Relaxed structures from a DFT study of an adatom of Ni on free-standing monolayer InSe

They can include metastable forms and reference structures, such as a clean host or a free molecule. Learned potentials proposed many of the starting structures, and made any amorphous part.

A slab (In72NiSe72, charge -1, net moment 1 μB), relaxed in r2SCAN+rVV10:
145
Lattice="24.0428 0 0 -12.0214 20.8217 0 0 0 21" pbc="T T F"
Se -0.035 2.362 7.536
Se -9.962 19.61 7.524
Se 3.99 2.303 7.618
Se 8.004 2.312 7.598
Se 12.015 2.318 7.604
Se 16.027 2.33 7.617
Se 1.996 5.776 7.636
Se 6.002 5.783 7.602
Se 10.008 5.79 7.602
Se 14.015 5.793 7.606
Se 18.025 5.781 7.625
Se -4.005 9.248 7.616
Se 0.001 9.244 7.62
Se 4.007 9.252 7.615
Se 8.01 9.263 7.611
Se 12.015 9.264 7.607
Se 16.026 9.259 7.612
Se -6.003 12.718 7.615
Se -1.995 12.716 7.617
Se 2.012 12.721 7.615
Se 6.016 12.73 7.611
Se 10.026 12.742 7.614
Se 14.022 12.736 7.624
Se -8.009 16.184 7.628
Se -3.995 16.185 7.611
Se 0.011 16.193 7.613
Se 4.013 16.204 7.613
Se 7.999 16.204 7.595
Se -5.995 19.652 7.607
Se -1.997 19.66 7.6
Se 2.007 19.667 7.602
Se 10.008 19.682 7.616
Se 20.034 2.309 7.672
Se -2.014 5.769 7.654
Se 12.021 16.223 7.66
Se 6.031 19.687 7.662
In 0.071 0.019 8.807
In 12.025 0 8.876
In 16.024 0.012 8.892
In -1.991 3.45 8.949
In 1.954 3.437 8.878
In 5.996 3.466 8.877
In 10.005 3.472 8.873
In 14.017 3.478 8.882
In 18.029 3.471 8.917
In -0.008 6.934 8.915
In 4.002 6.937 8.893
In 8.002 6.945 8.878
In 12.01 6.95 8.878
In 16.02 6.945 8.887
In 20.027 6.938 8.907
In -6.007 10.406 8.889
In -2 10.401 8.894
In 2.003 10.407 8.892
In 6.006 10.422 8.889
In 10.013 10.43 8.883
In 14.02 10.42 8.886
In -8.007 13.878 8.897
In -4 13.874 8.89
In 0.009 13.879 8.888
In 4.016 13.891 8.887
In 8.018 13.91 8.886
In 12.02 13.906 8.907
In -6.004 17.339 8.888
In -1.995 17.349 8.883
In -10.012 17.37 8.925
In 2.015 17.358 8.889
In 6.022 17.354 8.907
In 9.991 17.383 8.943
In -8.029 20.79 8.866
In -4.002 20.819 8.876
In 8.051 20.817 8.969
In 11.989 20.239 11.53
In 12.013 -0.001 11.66
In 15.999 0.013 11.67
In 1.908 3.376 11.666
In 22.065 3.364 11.741
In 5.985 3.463 11.659
In 9.996 3.473 11.657
In 14.002 3.482 11.666
In 17.999 3.494 11.704
In -0.013 6.908 11.698
In 3.992 6.927 11.675
In 7.997 6.944 11.663
In 20.031 6.932 11.688
In 12.005 6.952 11.662
In 16.012 6.954 11.671
In -6.002 10.401 11.673
In -1.995 10.397 11.68
In 2.004 10.404 11.677
In 6.01 10.431 11.673
In 10.01 10.429 11.667
In 14.021 10.419 11.669
In -7.995 13.863 11.68
In -3.992 13.871 11.675
In 0.016 13.878 11.672
In 4.025 13.898 11.672
In 8.043 13.947 11.67
In 12.024 13.899 11.691
In -9.974 17.331 11.72
In -5.988 17.338 11.673
In -1.985 17.349 11.667
In 2.03 17.358 11.674
In 6.069 17.379 11.692
In 10.207 17.598 11.737
In -8.028 20.792 11.653
In -4.005 20.817 11.659
In 20.083 0.048 11.767
Ni 22.491 0.812 12.865
Se 3.988 2.295 12.912
Se 7.999 2.312 12.932
Se 11.997 2.317 12.933
Se 2.004 5.737 12.924
Se -2.029 5.763 12.943
Se 6.006 5.775 12.942
Se 10.004 5.787 12.934
Se 14.003 5.797 12.941
Se 4.012 9.251 12.945
Se 8.011 9.256 12.939
Se 12.012 9.261 12.939
Se 16.022 9.264 12.947
Se -1.985 12.717 12.947
Se 2.021 12.725 12.943
Se 6.035 12.748 12.937
Se 10.016 12.73 12.949
Se -3.977 16.185 12.947
Se 0.02 16.194 12.941
Se 4.036 16.208 12.945
Se 8.111 16.254 12.906
Se -5.995 19.659 12.93
Se -2.004 19.663 12.94
Se 1.978 19.67 12.95
Se 5.962 19.701 12.936
Se 15.984 2.326 12.956
Se 18.002 5.816 12.965
Se 0.007 9.242 12.955
Se -4.004 9.254 12.956
Se -5.988 12.708 12.953
Se 14.035 12.719 12.953
Se -7.952 16.154 12.971
Se 12.073 16.171 13.004
Se -9.937 19.624 13.012
Se 19.96 2.379 13.063
Se 0.005 2.409 13.202
Se 9.672 19.615 13.476

A slab (In72NiSe72, charge -1, net moment 1 μB), relaxed in r2SCAN+rVV10:
145
Lattice="24.0428 0 0 -12.0214 20.8217 0 0 0 21" pbc="T T F"
Se 0.002 2.645 7.514
Se 9.962 19.644 7.794
Se -9.974 19.655 7.815
Se 4.007 2.322 7.917
Se 8.02 2.321 7.922
Se 12.022 2.322 7.938
Se 16.025 2.321 7.921
Se 20.041 2.322 7.914
Se 6.024 5.806 7.917
Se 10.024 5.801 7.943
Se 14.021 5.801 7.942
Se 18.022 5.806 7.916
Se -2.029 5.852 7.9
Se 2.032 5.85 7.902
Se -4.022 9.291 7.936
Se 0.001 9.298 7.913
Se 4.024 9.291 7.937
Se -2 19.669 7.936
Se 1.999 19.669 7.936
Se 8.024 9.279 7.963
Se 12.022 9.28 7.973
Se 16.021 9.278 7.962
Se -6.027 12.749 7.981
Se -2.008 12.745 7.952
Se 2.011 12.744 7.953
Se 6.03 12.75 7.982
Se 10.024 12.753 7.998
Se 14.021 12.752 7.997
Se -8.024 16.208 7.97
Se -4.01 16.204 7.962
Se 0.001 16.204 7.952
Se 4.013 16.203 7.963
Se 8.034 16.212 7.98
Se -6.005 19.664 7.969
Se 6 19.662 7.964
Se 12.025 16.235 8.089
In -0.018 0.364 8.857
In -1.941 3.493 9.113
In 1.945 3.49 9.114
In 8.017 0.011 9.211
In 12.021 0.004 9.211
In 16.025 0.011 9.21
In 6.004 3.483 9.183
In 10.014 3.479 9.207
In 14.031 3.479 9.206
In 18.042 3.482 9.181
In -4.021 6.969 9.2
In 0.001 6.971 9.167
In 4.024 6.969 9.2
In 8.015 6.953 9.216
In 12.023 6.956 9.226
In 16.032 6.952 9.215
In -6.014 10.432 9.237
In -2.004 10.423 9.211
In 2.006 10.423 9.212
In 6.016 10.432 9.238
In -4.01 13.896 9.239
In 0.001 13.891 9.226
In 4.012 13.895 9.24
In -6.029 17.348 9.243
In 6.032 17.349 9.242
In -2.005 17.363 9.224
In 2.007 17.362 9.224
In -8.068 20.814 9.182
In 8.067 20.809 9.172
In 10.019 10.436 9.253
In 14.027 10.435 9.252
In -8.021 13.928 9.267
In 8.023 13.928 9.27
In 12.023 13.9 9.296
In -10.013 17.466 9.3
In 10.03 17.473 9.305
In 12.015 19.578 11.094
In -1.9 3.326 11.919
In 1.906 3.327 11.921
In 0.001 6.913 11.947
In 8.022 0.004 11.991
In 12.023 0.001 11.996
In 16.025 0.004 11.99
In 6.007 3.475 11.963
In 10.014 3.473 11.991
In 14.033 3.473 11.991
In 18.04 3.473 11.961
In -3.989 6.906 11.979
In 3.993 6.906 11.979
In 8.008 6.941 12.001
In 12.023 6.947 12.01
In 16.039 6.94 12
In -5.993 10.395 12.019
In -1.995 10.393 11.997
In 1.998 10.393 11.998
In 5.996 10.394 12.02
In 10.014 10.421 12.038
In 14.032 10.42 12.037
In -3.999 13.878 12.023
In 0.001 13.876 12.01
In 4.002 13.878 12.025
In -6.011 17.337 12.031
In 6.008 17.337 12.029
In -2 17.356 12.008
In 2.001 17.355 12.008
In -8.052 20.811 11.981
In 8.055 20.809 11.972
In -8.001 13.891 12.055
In 8.002 13.887 12.057
In 12.023 13.878 12.072
In -9.958 17.386 12.115
In 9.947 17.372 12.12
Se 3.995 2.327 13.202
Se 20.053 2.323 13.196
Se -1.982 5.697 13.176
Se 1.986 5.698 13.176
Se -6.002 19.679 13.249
Se 6.008 19.679 13.246
Se 0.003 2.196 13.31
Se 8.008 2.323 13.26
Se 12.024 2.321 13.263
Se 16.04 2.323 13.258
Se 6.008 5.776 13.264
Se 10.017 5.784 13.274
Se 14.03 5.784 13.273
Se 18.04 5.774 13.262
Se -3.987 9.219 13.272
Se 0.001 9.217 13.259
Se 3.989 9.218 13.274
Se 8.007 9.244 13.294
Se 16.039 9.244 13.293
Se 12.023 9.252 13.3
Se -5.989 12.702 13.301
Se -1.994 12.704 13.283
Se 1.996 12.704 13.284
Se 5.99 12.7 13.305
Se 10.006 12.719 13.334
Se 14.04 12.718 13.332
Se -3.985 16.192 13.296
Se 0 16.193 13.283
Se 3.985 16.192 13.297
Se 12.021 16.204 13.306
Se -1.997 19.673 13.279
Se 2.002 19.673 13.278
Ni 12.03 20.677 13.316
Se -7.946 16.161 13.387
Se 7.938 16.156 13.393
Se -9.891 19.689 13.486
Se 9.902 19.69 13.47

A slab (In72NiSe72, charge -1, net moment 1 μB), relaxed in HSE06:
145
Lattice="24.2335 0 0 -12.1167 20.9868 0 0 0 21" pbc="T T F"
Se -0.001 2.656 7.572
Se 8.077 2.331 7.944
Se 16.154 2.332 7.943
Se 20.203 2.335 7.947
Se 6.065 5.84 7.937
Se 18.166 5.841 7.935
Se -2.044 5.892 7.93
Se 2.043 5.891 7.932
Se -4.05 9.357 7.946
Se 0 9.365 7.933
Se 4.05 9.356 7.947
Se -10.059 19.793 7.869
Se 10.057 19.795 7.869
Se 4.027 2.333 7.951
Se 12.116 2.332 7.954
Se 10.1 5.834 7.955
Se 14.132 5.835 7.954
Se 8.082 9.337 7.968
Se 12.116 9.338 7.975
Se 16.15 9.338 7.967
Se -6.067 12.835 7.98
Se -2.022 12.84 7.961
Se 2.023 12.839 7.961
Se 6.067 12.835 7.981
Se 10.098 12.837 7.996
Se 14.134 12.837 7.996
Se -8.068 16.312 7.954
Se -4.038 16.327 7.972
Se 0 16.328 7.962
Se 4.038 16.327 7.972
Se 8.068 16.312 7.954
Se -6.052 19.815 7.978
Se -2.017 19.82 7.952
Se 2.016 19.82 7.952
Se 6.051 19.815 7.976
Se 12.116 16.342 8.074
In -0.002 0.368 8.944
In -1.964 3.523 9.131
In 1.96 3.522 9.134
In 8.078 0 9.208
In 16.155 0.001 9.207
In 6.046 3.5 9.187
In 10.09 3.497 9.202
In 14.141 3.497 9.201
In 18.185 3.502 9.184
In -4.056 7.023 9.197
In -0.001 7.025 9.176
In 4.055 7.022 9.198
In 8.075 6.997 9.207
In 12.116 6.999 9.214
In 16.157 6.997 9.205
In -6.061 10.504 9.221
In -2.022 10.503 9.204
In 2.022 10.503 9.204
In 6.061 10.504 9.222
In 10.096 10.503 9.232
In 14.137 10.503 9.232
In -8.078 14.021 9.24
In -4.042 13.999 9.223
In 0 13.998 9.215
In 4.042 13.999 9.223
In 8.078 14.022 9.241
In -6.078 17.477 9.224
In -2.02 17.494 9.216
In 2.02 17.494 9.215
In 6.078 17.478 9.222
In -8.126 20.965 9.186
In 0 20.985 9.206
In 8.124 20.968 9.183
In 12.116 13.995 9.267
In -10.082 17.553 9.268
In 10.082 17.554 9.268
In 12.121 19.669 11.163
In -1.929 3.394 11.953
In 1.926 3.392 11.956
In 6.048 3.496 11.982
In 10.091 3.493 12.001
In 14.142 3.494 12
In 18.184 3.498 11.98
In -4.031 6.978 11.989
In 0 6.979 11.971
In 4.03 6.977 11.991
In 8.07 6.988 12.006
In 12.117 6.992 12.012
In 16.163 6.988 12.004
In -6.046 10.478 12.018
In -2.015 10.481 12.004
In 2.016 10.481 12.005
In 6.047 10.479 12.019
In 10.09 10.488 12.03
In 14.143 10.488 12.03
In -8.063 13.991 12.043
In -4.034 13.986 12.022
In 0 13.987 12.013
In 4.035 13.987 12.022
In 8.065 13.994 12.044
In -6.063 17.474 12.028
In -2.016 17.489 12.014
In 2.018 17.49 12.014
In 6.065 17.476 12.026
In -8.109 20.977 11.995
In -4.036 20.983 12.003
In 0.001 20.983 12.005
In 4.038 20.984 12.002
In 8.112 20.98 11.991
In 12.117 13.962 12.059
In -10.048 17.461 12.088
In 10.052 17.466 12.088
Se 4.02 2.341 13.204
Se 8.069 2.335 13.25
Se 16.164 2.335 13.249
Se 20.212 2.343 13.203
Se -2.013 5.782 13.182
Se 2.012 5.781 13.183
Se 0 9.307 13.249
Se -6.05 19.825 13.242
Se 6.055 19.827 13.24
Se 12.117 2.333 13.251
Se 6.053 5.821 13.253
Se 10.095 5.824 13.258
Se 14.139 5.825 13.257
Se 18.18 5.822 13.251
Se -4.026 9.307 13.26
Se 4.026 9.307 13.261
Se 8.069 9.312 13.272
Se 12.117 9.318 13.275
Se 16.164 9.312 13.271
Se -6.04 12.802 13.279
Se -2.012 12.812 13.265
Se 2.013 12.812 13.265
Se 6.041 12.804 13.279
Se 10.08 12.806 13.299
Se 14.154 12.805 13.299
Se -4.022 16.318 13.273
Se 0.001 16.319 13.268
Se 4.025 16.319 13.272
Se 12.118 16.291 13.295
Se -2.014 19.823 13.265
Se 2.016 19.823 13.265
Se -0.004 2.35 13.364
Se -8.013 16.278 13.358
Se 8.016 16.282 13.357
Se -9.976 19.799 13.428
Se 9.989 19.811 13.417
Ni 12.128 20.955 13.412

A slab (In72NiSe72, charge -2), relaxed in r2SCAN+rVV10:
145
Lattice="24.0428 0 0 -12.0214 20.8217 0 0 0 21" pbc="T T F"
Se 0.002 2.651 7.518
Se -9.962 19.631 7.804
Se 9.963 19.632 7.788
Se 3.989 2.309 7.924
Se 8.009 2.315 7.921
Se 12.022 2.318 7.929
Se 16.035 2.315 7.918
Se 20.056 2.313 7.915
Se -2.024 5.841 7.907
Se 2.029 5.839 7.91
Se 6.016 5.791 7.908
Se 10.022 5.788 7.925
Se 14.024 5.789 7.923
Se 18.03 5.793 7.906
Se -4.016 9.284 7.911
Se 0.002 9.292 7.899
Se 4.02 9.284 7.912
Se 8.019 9.263 7.932
Se 12.023 9.266 7.938
Se 16.027 9.264 7.931
Se -6.019 12.738 7.945
Se -2.005 12.743 7.926
Se 2.008 12.743 7.926
Se 6.024 12.739 7.944
Se -7.991 16.186 7.881
Se -4.006 16.208 7.94
Se 0.001 16.209 7.931
Se 4.009 16.207 7.936
Se 8.006 16.192 7.89
Se -2.004 19.674 7.928
Se 2.005 19.673 7.926
Se 10.022 12.741 7.953
Se 14.025 12.742 7.954
Se 12.027 16.23 8.045
Se -6.02 19.672 7.97
Se 6.019 19.669 7.957
In -0.005 0.332 8.884
In -1.926 3.473 9.135
In 1.927 3.472 9.14
In 8.003 0.001 9.212
In 12.022 -0.001 9.202
In 16.043 0.001 9.206
In 5.981 3.467 9.183
In 10.006 3.469 9.197
In 14.038 3.469 9.195
In 18.064 3.467 9.179
In 8.008 6.941 9.195
In 12.023 6.947 9.2
In 16.038 6.942 9.194
In -4.016 6.967 9.188
In 0.002 6.966 9.17
In 4.02 6.967 9.191
In -6.01 10.427 9.205
In -2.004 10.422 9.19
In 2.008 10.422 9.19
In 6.014 10.428 9.205
In 10.017 10.431 9.212
In 14.029 10.431 9.212
In -8.018 13.94 9.215
In -4.012 13.897 9.207
In 0.002 13.894 9.2
In 4.016 13.897 9.205
In 8.024 13.94 9.215
In 12.023 13.905 9.248
In -6.05 17.339 9.21
In 6.052 17.341 9.205
In -2.007 17.363 9.208
In 2.011 17.362 9.205
In -8.098 20.801 9.216
In 8.096 20.802 9.202
In -9.995 17.434 9.279
In 10.014 17.445 9.275
In 12.022 19.586 11.165
In -1.873 3.348 11.951
In 1.876 3.349 11.956
In 5.976 3.455 11.963
In 10.005 3.465 11.981
In 14.04 3.465 11.979
In 18.071 3.455 11.959
In -3.994 6.928 11.966
In 0.002 6.929 11.951
In 3.999 6.929 11.968
In 8.002 6.931 11.979
In 12.023 6.941 11.984
In 16.045 6.931 11.978
In -5.999 10.406 11.987
In -1.999 10.404 11.976
In 2.003 10.404 11.976
In 6.004 10.407 11.987
In 10.011 10.415 11.996
In 14.035 10.416 11.996
In -8.011 13.913 12.005
In -4.006 13.886 11.991
In 0.001 13.884 11.984
In 4.009 13.886 11.989
In 8.014 13.912 12.005
In 12.022 13.873 12.024
In -6.036 17.339 12.002
In 6.036 17.339 11.997
In -2.005 17.359 11.991
In 2.007 17.359 11.988
In -8.143 20.774 12.024
In -4.025 20.816 11.992
In 0.002 20.818 11.986
In 4.031 20.816 11.986
In 8.141 20.773 12.011
In -9.991 17.405 12.088
In 9.988 17.403 12.084
Se 3.977 2.32 13.212
Se 12.024 2.319 13.25
Se 16.046 2.32 13.247
Se 20.069 2.316 13.205
Se -1.998 5.751 13.179
Se 2.002 5.754 13.182
Se 6.006 5.775 13.248
Se 18.041 5.773 13.245
Se 0.002 9.248 13.245
Se -6.019 19.664 13.243
Se 6.024 19.664 13.239
Ni 0.02 0.032 13.275
Se 8 2.321 13.252
Se 10.017 5.783 13.253
Se 14.03 5.783 13.251
Se -3.997 9.246 13.254
Se 4.002 9.248 13.255
Se 8.008 9.242 13.26
Se 16.038 9.241 13.26
Se 12.023 9.251 13.261
Se -6 12.713 13.261
Se -1.998 12.719 13.255
Se 2.001 12.72 13.254
Se 6.003 12.714 13.261
Se 10 12.709 13.284
Se 14.045 12.71 13.283
Se -3.995 16.195 13.265
Se 0.002 16.197 13.261
Se 3.998 16.195 13.262
Se 12.019 16.162 13.286
Se -1.999 19.672 13.267
Se 2.006 19.672 13.264
Se 0 2.318 13.415
Se -7.961 16.161 13.36
Se 7.961 16.162 13.355
Se -10.03 19.696 13.482
Se 10.046 19.708 13.458

A slab (In72NiSe72, charge -2), relaxed in r2SCAN+rVV10:
145
Lattice="24.0428 0 0 -12.0214 20.8217 0 0 0 21" pbc="T T F"
Se 7.943 16.179 7.348
Se 12.128 16.166 7.256
Se 3.987 9.231 7.449
Se 8.02 9.249 7.428
Se 12.037 9.248 7.445
Se 5.98 12.699 7.426
Se 10.015 12.737 7.423
Se 14.038 12.711 7.441
Se 4.006 2.319 7.496
Se 8.031 2.312 7.474
Se 12.053 2.306 7.481
Se 16.077 2.298 7.545
Se 20.085 2.306 7.534
Se 1.99 5.753 7.499
Se 6.018 5.779 7.463
Se 10.037 5.777 7.455
Se 14.048 5.768 7.481
Se -4.008 9.211 7.512
Se -0.02 9.214 7.497
Se 16.04 9.236 7.48
Se -6.007 12.708 7.472
Se -2.018 12.701 7.488
Se 1.974 12.7 7.462
Se -8.003 16.212 7.468
Se -4.016 16.194 7.484
Se -0.016 16.183 7.478
Se 3.99 16.182 7.48
Se 6.016 19.628 7.476
Se -6.017 19.674 7.485
Se -1.995 19.662 7.483
Se 2.018 19.657 7.497
Se -2.002 5.706 7.618
Se 18.053 5.737 7.577
Se 10.056 19.591 7.598
Se -10.086 19.727 7.629
Se -0.027 2.243 7.713
In 6.018 3.467 8.749
In 10.042 3.467 8.74
In 4 6.924 8.738
In 8.028 6.946 8.718
In 12.041 6.942 8.732
In 1.991 10.388 8.741
In 6.004 10.399 8.702
In 10.024 10.433 8.694
In 14.033 10.42 8.732
In -8.022 13.891 8.723
In 3.994 13.863 8.723
In 7.991 13.921 8.67
In 12.028 13.957 8.663
In 13.974 17.327 8.726
In 4.007 0.012 8.796
In 2.014 3.455 8.829
In 14.06 3.458 8.774
In 0.008 6.91 8.813
In 16.038 6.932 8.78
In 20.048 6.915 8.847
In -2.012 10.387 8.774
In 18.035 10.398 8.763
In -4.019 13.876 8.753
In -0.011 13.868 8.75
In 10.071 17.127 8.772
In -2.01 17.345 8.756
In 2.001 17.334 8.757
In 6.043 17.324 8.764
In -6.024 17.36 8.762
In -4.006 20.818 8.752
In 0.018 20.813 8.761
In 4.056 20.778 8.785
In 8.025 20.781 8.842
In 18.106 3.402 8.858
In 22.006 3.407 8.984
In 11.917 20.743 9.051
In 8.036 -0.001 11.537
In 6.051 3.481 11.533
In 10.053 3.474 11.523
In 4.03 6.964 11.521
In 8.041 6.959 11.5
In 12.041 6.955 11.517
In 1.992 10.395 11.526
In 6.011 10.411 11.484
In 10.028 10.446 11.475
In 18.022 10.416 11.55
In 13.998 10.48 11.515
In 3.983 13.847 11.508
In -4.036 13.885 11.538
In -0.02 13.872 11.535
In 7.987 13.904 11.456
In 15.992 13.914 11.508
In 11.943 14.071 11.454
In -2.029 17.347 11.541
In 1.979 17.335 11.54
In -6.055 17.369 11.547
In 13.919 17.402 11.519
In 0.028 20.813 11.545
In 4.044 0.027 11.57
In 2.085 3.534 11.604
In 14.064 3.459 11.557
In -3.991 6.91 11.629
In 0.008 6.923 11.594
In 16.02 6.972 11.558
In -2.019 10.4 11.56
In 5.976 17.286 11.568
In 9.684 17.655 11.551
In 8.267 20.152 11.554
In 4.08 20.781 11.569
In 18.133 3.406 11.654
In 21.984 3.288 11.785
In 23.926 0.054 11.88
Se 10.013 12.76 12.715
Se 13.942 12.815 12.74
Se 11.832 16.363 12.734
Se 8.058 2.321 12.803
Se 12.036 2.312 12.814
Se 16.029 2.283 12.838
Se 6.048 5.81 12.786
Se 10.034 5.796 12.785
Se 14.017 5.79 12.817
Se 17.985 5.812 12.841
Se -4.025 9.272 12.847
Se -0.002 9.269 12.83
Se 4.023 9.273 12.79
Se 8.031 9.275 12.759
Se 12.011 9.276 12.776
Se 15.986 9.307 12.811
Se -6.05 12.744 12.801
Se -2.03 12.729 12.812
Se 1.979 12.703 12.8
Se 5.999 12.698 12.758
Se 3.934 16.127 12.813
Se -8.079 16.216 12.78
Se -4.04 16.197 12.809
Se -0.036 16.181 12.814
Se 2.012 19.646 12.814
Se -9.923 19.672 12.837
Se -5.964 19.672 12.833
Se -1.986 19.661 12.813
Se 4.095 2.341 12.856
Se -1.968 5.781 12.866
Se 2.07 5.86 12.864
Se 7.92 16.082 12.868
Se 5.99 19.568 12.872
Se 0.177 2.454 12.992
Ni 21.39 0.95 13.055
Se 19.941 2.628 13.353
Se 10.388 19.912 13.744

A slab (In72NiSe72, charge -2, net moment 2 μB), relaxed in r2SCAN+rVV10:
145
Lattice="24.0428 0 0 -12.0214 20.8217 0 0 0 21" pbc="T T F"
Se -0.037 2.374 7.497
Se -9.961 19.614 7.511
Se 3.993 2.301 7.598
Se 8.008 2.315 7.587
Se 12.019 2.32 7.598
Se 16.03 2.331 7.615
Se -2.017 5.77 7.649
Se 1.998 5.789 7.614
Se 6.004 5.787 7.589
Se 10.011 5.794 7.596
Se 14.017 5.797 7.603
Se 18.025 5.784 7.623
Se 0.001 9.25 7.61
Se -4.007 9.251 7.615
Se 4.01 9.26 7.608
Se 8.013 9.269 7.608
Se 12.017 9.271 7.609
Se 16.024 9.265 7.613
Se -6.007 12.723 7.619
Se -1.995 12.72 7.616
Se 2.015 12.728 7.614
Se 6.022 12.74 7.618
Se 10.025 12.749 7.622
Se 14.019 12.745 7.63
Se -8.016 16.191 7.634
Se -3.994 16.187 7.609
Se 0.016 16.196 7.612
Se 4.023 16.21 7.621
Se 8.018 16.22 7.625
Se -5.988 19.651 7.597
Se -1.992 19.663 7.592
Se 2.015 19.67 7.598
Se 10.026 19.694 7.627
Se 20.036 2.308 7.673
Se 12.013 16.235 7.686
Se 6.04 19.689 7.671
In 0.096 0.053 8.808
In 1.954 3.443 8.848
In 8.024 0 8.866
In 12.03 0.002 8.869
In 16.028 0.015 8.891
In -1.982 3.448 8.94
In 5.995 3.469 8.862
In 10.008 3.475 8.866
In 14.02 3.481 8.879
In 18.032 3.474 8.917
In -0.006 6.938 8.9
In 4.004 6.941 8.88
In 8.002 6.948 8.87
In 16.021 6.949 8.886
In 20.026 6.941 8.906
In 12.012 6.954 8.876
In -6.008 10.41 8.892
In -1.999 10.403 8.891
In 2.004 10.41 8.886
In 6.008 10.425 8.888
In 10.013 10.434 8.886
In 14.021 10.426 8.89
In -8.008 13.884 8.903
In -3.999 13.877 8.89
In 0.01 13.882 8.887
In 4.018 13.895 8.892
In 8.022 13.915 8.901
In 12.018 13.909 8.919
In -6.003 17.344 8.887
In -10.012 17.388 8.936
In -1.993 17.353 8.879
In 2.019 17.362 8.89
In 6.026 17.361 8.925
In -8.025 20.791 8.851
In 20.083 -0.001 8.976
In 10.001 17.412 8.971
In 11.996 20.239 11.523
In 1.898 3.35 11.639
In 5.986 3.462 11.648
In -8.029 20.793 11.641
In 8.02 0 11.65
In 12.017 0.003 11.657
In 16.001 0.016 11.671
In 22.065 3.354 11.737
In 9.997 3.474 11.654
In 14.003 3.483 11.667
In 18 3.492 11.706
In -0.013 6.906 11.686
In 3.987 6.917 11.665
In 7.997 6.944 11.659
In 20.032 6.928 11.689
In 12.005 6.954 11.664
In 16.011 6.957 11.674
In -6.002 10.402 11.679
In -1.995 10.395 11.681
In 2.003 10.402 11.675
In 6.005 10.423 11.676
In 10.01 10.43 11.674
In 14.019 10.424 11.677
In -7.996 13.867 11.689
In -3.992 13.873 11.679
In 0.015 13.879 11.674
In 4.023 13.897 11.681
In 8.035 13.939 11.688
In 12.021 13.906 11.705
In -9.966 17.34 11.732
In -5.987 17.34 11.675
In -1.984 17.35 11.668
In 2.029 17.359 11.679
In 6.067 17.377 11.713
In 20.098 0.043 11.777
In 10.177 17.592 11.766
Ni 22.483 0.784 12.878
Se 3.985 2.296 12.898
Se 7.998 2.314 12.927
Se 11.997 2.319 12.933
Se 1.999 5.713 12.901
Se -2.024 5.756 12.935
Se 6.003 5.773 12.933
Se 10.003 5.787 12.932
Se 14.002 5.797 12.943
Se 4.006 9.239 12.941
Se 8.009 9.254 12.941
Se 12.012 9.261 12.946
Se -1.986 12.715 12.949
Se 2.017 12.72 12.947
Se 6.026 12.738 12.947
Se -3.976 16.188 12.95
Se 0.018 16.195 12.945
Se 8.093 16.237 12.937
Se -5.992 19.666 12.922
Se -2.003 19.668 12.936
Se 5.965 19.71 12.941
Se 15.984 2.329 12.96
Se 18.001 5.816 12.967
Se -4.003 9.25 12.959
Se 0.008 9.236 12.952
Se 16.022 9.266 12.953
Se -5.988 12.709 12.959
Se 10.016 12.73 12.963
Se 14.034 12.725 12.963
Se -7.946 16.156 12.983
Se 4.03 16.207 12.957
Se 12.071 16.187 13.009
Se -9.926 19.634 13.023
Se 1.98 19.673 12.951
Se 19.963 2.382 13.066
Se -0.001 2.386 13.196
Se 9.666 19.59 13.503
